Relaxed point defects in C3F4 (Pbcn)

Each is one defect in a periodic cell, named by the atoms that it adds and removes. Nearby atoms may have rearranged, and its site needn't be the most stable one. Unless it was free, the lattice is the bulk crystal's, which may come from another functional.

N in place of one C atom (C47F64N, charge -3), loosely relaxed in HSE06:
112
Lattice="-7.9685 0 8.0402 7.9685 0 8.0402 -7.9685 9.9079 0" pbc="T T T"
C -4.426 4.17 1.586
C -4.002 2.85 1.984
F -8.637 9.325 2.38
C -3.502 4.11 2.495
F -4.291 6.871 2.551
F 1.095 0.589 2.903
N -1.223 2.359 2.978
F -2.72 4.741 3.317
C -0.088 0.153 3.398
F -11.051 9.655 3.46
C -0.935 1.385 3.568
F -6.528 8.068 3.578
F 3.174 0.134 4.637
C -7.834 9.209 4.614
F -6.622 2.612 4.705
F -5.378 5.498 4.749
F 1.324 2.58 4.79
F -2.774 7.672 5.144
F -1.588 1.136 5.175
F -0.746 5.333 5.236
F -3.554 2.961 5.251
F -8.935 5.164 5.449
C 3.823 0.799 5.537
C -4.43 5.892 5.53
C -4.624 0.771 5.589
C -7.416 3.241 5.615
C 0.487 3.204 5.559
C -8.406 8.599 5.635
C 4.131 2.113 6.039
C 0.01 4.484 6.003
C -3.61 6.994 5.994
C -7.248 9.266 5.956
C -4.167 2.049 6.052
C -7.886 4.43 6.067
F -9.389 7.858 6.115
F -6.072 8.657 6.302
C -3.626 0.756 6.417
C -3.459 5.615 6.351
C 4.672 0.864 6.519
C -0.432 3.199 6.475
C -0.428 8.135 6.542
F 0.799 0.554 6.694
F -7.183 5.522 6.665
F 3.256 2.868 6.781
F 0.766 5.347 6.773
C -7.992 3.167 6.852
F -3.946 7.924 6.922
F -4.854 2.814 6.953
F -2.766 4.784 7.083
F -2.836 0.083 7.203
F -1.19 2.586 7.329
F -10.782 5.124 7.27
F 5.454 0.254 7.363
F -1.183 7.494 7.391
F -7.318 2.992 8.071
F -6.789 7.381 8.542
F -5.251 4.861 8.665
F -5.187 9.747 8.657
F 1.282 2.433 8.753
F 2.767 4.875 8.84
F -13.37 9.702 8.849
F -10.952 7.258 8.927
F 1.049 7.385 8.992
F 4.652 2.017 9.208
F -3.195 2.102 9.172
F -8.962 4.739 9.182
F -8.689 9.557 9.162
F -0.78 4.469 9.283
F -3.23 6.934 9.343
C -7.565 6.754 9.376
C 0.5 1.76 9.546
C -4.485 4.194 9.472
C -4.49 9.065 9.517
C -12.453 9.121 9.556
C 0.301 6.655 9.765
C -4.012 2.901 9.923
C -8.074 5.48 9.868
C -11.757 7.886 9.852
C 0.043 0.457 9.952
C -4.092 7.765 10.002
C -0.064 5.313 10.12
C -3.601 4.188 10.423
C -8.403 6.801 10.361
C -11.445 9.189 10.369
C -0.406 1.728 10.474
F -7.298 4.617 10.575
F -4.947 6.909 10.649
C -3.714 9.041 10.557
F -4.757 2.037 10.653
C -0.618 6.518 10.667
F -7.154 9.495 10.68
F 3.18 2.011 10.769
F 0.755 4.463 10.804
F -10.64 9.885 11.129
F -9.108 7.495 11.217
F -1.208 2.337 11.292
F -2.858 4.825 11.281
F -1.465 7.029 11.506
F 2.523 0.126 12.836
F -5.297 4.887 12.767
F -6.769 7.471 12.787
F -0.771 0.314 13.296
F -3.159 3.024 13.331
F -3.794 7.886 13.328
C -4.578 5.592 13.598
C -7.521 8.126 13.628
C -4.318 6.908 14.108
C -7.967 9.425 14.085
C -3.651 5.685 14.503
F 0.753 0.358 14.831
F -5.151 7.575 14.967
F -1.262 2.569 15.214
